Relaxed structures: Yb3Ge5 on ZnTe(110)

The contact is strained to fit the semiconductor's face, in one or more orientations, and the learned potential PET-MAD chose the terminations. DFT then relaxed each cell, with the semiconductor's middle held.

A periodic cell with two interfaces (Ge32Te52Yb25Zn46), relaxed in r2SCAN:
155
Lattice="8.6474 0 0 0 12.2293 0 4.3208 3.3832 40.0584" pbc="T T T"
Te 2.162 1.529 1.081
Te 6.486 1.529 1.081
Zn 4.324 6.115 1.081
Zn 8.647 6.115 1.081
Te 2.162 7.643 1.081
Te 6.486 7.643 1.081
Zn 4.324 12.229 1.081
Zn 8.647 12.229 1.081
Zn 2.162 3.057 3.243
Zn 6.486 3.057 3.243
Te 4.324 4.586 3.243
Te 8.647 4.586 3.243
Zn 2.162 9.172 3.243
Zn 6.486 9.172 3.243
Te 4.324 10.701 3.243
Te 8.647 10.701 3.243
Te 2.162 1.529 5.405
Te 6.486 1.529 5.405
Zn 4.324 6.115 5.405
Zn 8.647 6.115 5.405
Te 2.162 7.643 5.405
Te 6.486 7.643 5.405
Zn 4.324 12.229 5.405
Zn 8.647 12.229 5.405
Zn 2.161 3.085 7.545
Zn 6.489 3.086 7.542
Te 4.325 4.608 7.605
Te 8.648 4.621 7.616
Zn 2.186 9.177 7.595
Zn 6.463 9.178 7.594
Te 4.324 10.744 7.633
Te 8.649 10.7 7.567
Te 2.166 1.617 9.735
Te 6.485 1.615 9.728
Zn 8.65 12.309 9.67
Zn 4.325 6.086 9.837
Zn 8.648 6.132 9.841
Te 2.18 7.625 9.762
Te 6.469 7.627 9.76
Zn 4.325 12.281 9.846
Te 8.654 10.506 11.724
Zn 2.146 3.324 11.816
Zn 6.506 3.321 11.81
Zn 2.304 9.116 11.932
Zn 6.35 9.123 11.925
Te 4.323 10.755 12.064
Te 4.327 4.792 12.165
Te 8.649 4.829 12.152
Zn 8.655 12.57 13.161
Te 2.21 1.507 13.713
Te 6.434 1.483 13.683
Te 6.495 8.133 14.443
Te 2.17 8.131 14.461
Yb 4.339 5.98 15.325
Yb 8.64 5.957 15.3
Yb 4.343 10.326 15.353
Yb 8.628 2.036 15.841
Yb 8.657 10.074 15.772
Yb 4.345 1.991 15.868
Ge 6.484 4.093 16.546
Ge 2.165 4.104 16.571
Ge 2.155 12.081 16.668
Ge 6.504 12.138 16.672
Ge 6.488 6.319 17.729
Ge 2.155 6.356 17.712
Ge 6.475 9.978 17.971
Ge 2.157 1.978 18.072
Ge 2.149 10.012 18.086
Ge 6.491 2.036 18.157
Yb 4.304 4.093 18.93
Yb 8.666 4.106 18.929
Yb 4.349 12.129 18.945
Yb 8.618 12.162 18.972
Yb 4.303 8.163 19.167
Yb 8.657 8.165 19.209
Ge 6.485 5.929 20.168
Ge 10.812 6.037 20.178
Ge 6.497 10.427 20.403
Ge 10.807 10.596 20.543
Ge 10.814 13.533 20.593
Ge 6.472 12.93 21.078
Ge 6.481 3.563 21.16
Ge 10.805 3.788 21.297
Ge 6.466 8.124 21.365
Ge 10.804 8.183 21.512
Yb 4.324 6.007 22.421
Yb 8.639 6.005 22.421
Yb 4.276 2.129 22.707
Yb 8.688 2.125 22.703
Yb 4.318 10.24 22.745
Yb 8.647 10.237 22.756
Ge 6.482 4.21 23.598
Ge 6.482 12.373 23.569
Ge 10.807 12.384 23.625
Ge 10.806 4.262 23.737
Ge 6.481 8.117 23.802
Ge 10.807 8.089 24.038
Ge 6.478 10.327 25.005
Ge 6.481 2.184 25.066
Ge 4.47 7.18 25.085
Ge 8.495 7.181 25.083
Ge 10.806 10.349 25.131
Ge 10.806 2.19 25.242
Yb 4.373 4.319 25.845
Yb 8.591 4.319 25.843
Yb 4.366 12.446 25.893
Yb 8.598 12.447 25.891
Zn 6.482 6.892 26.638
Yb 4.274 9.29 27.253
Yb 8.691 9.29 27.254
Te 10.805 5.487 27.707
Te 6.483 4.746 28.103
Te 6.483 11.385 28.071
Te 10.806 11.55 28.151
Yb 10.806 2.504 28.329
Zn 6.483 6.444 30.237
Zn 10.807 6.515 30.232
Te 4.34 8.02 30.166
Te 8.626 8.021 30.166
Zn 6.483 12.593 30.391
Te 4.335 14.164 30.37
Te 8.63 14.164 30.371
Zn 10.806 12.63 30.655
Te 10.807 4.975 32.428
Zn 4.359 9.434 32.425
Zn 8.606 9.434 32.425
Zn 4.317 3.446 32.524
Zn 8.648 3.447 32.524
Te 6.482 4.963 32.46
Te 6.483 11.013 32.492
Te 10.807 10.921 32.561
Zn 6.483 6.441 34.654
Zn 10.806 6.441 34.654
Te 4.321 7.969 34.654
Te 8.644 7.969 34.654
Zn 6.483 12.555 34.654
Zn 10.806 12.555 34.654
Te 4.321 14.084 34.654
Te 8.644 14.084 34.654
Zn 4.321 3.383 36.816
Zn 8.644 3.383 36.816
Te 6.483 4.912 36.816
Te 10.806 4.912 36.816
Zn 4.321 9.498 36.816
Zn 8.644 9.498 36.816
Te 6.483 11.027 36.816
Te 10.806 11.027 36.816
Zn 6.483 6.441 38.978
Zn 10.806 6.441 38.978
Te 4.321 7.969 38.978
Te 8.644 7.969 38.978
Zn 6.483 12.555 38.978
Zn 10.806 12.555 38.978
Te 4.321 14.084 38.978
Te 8.644 14.084 38.978
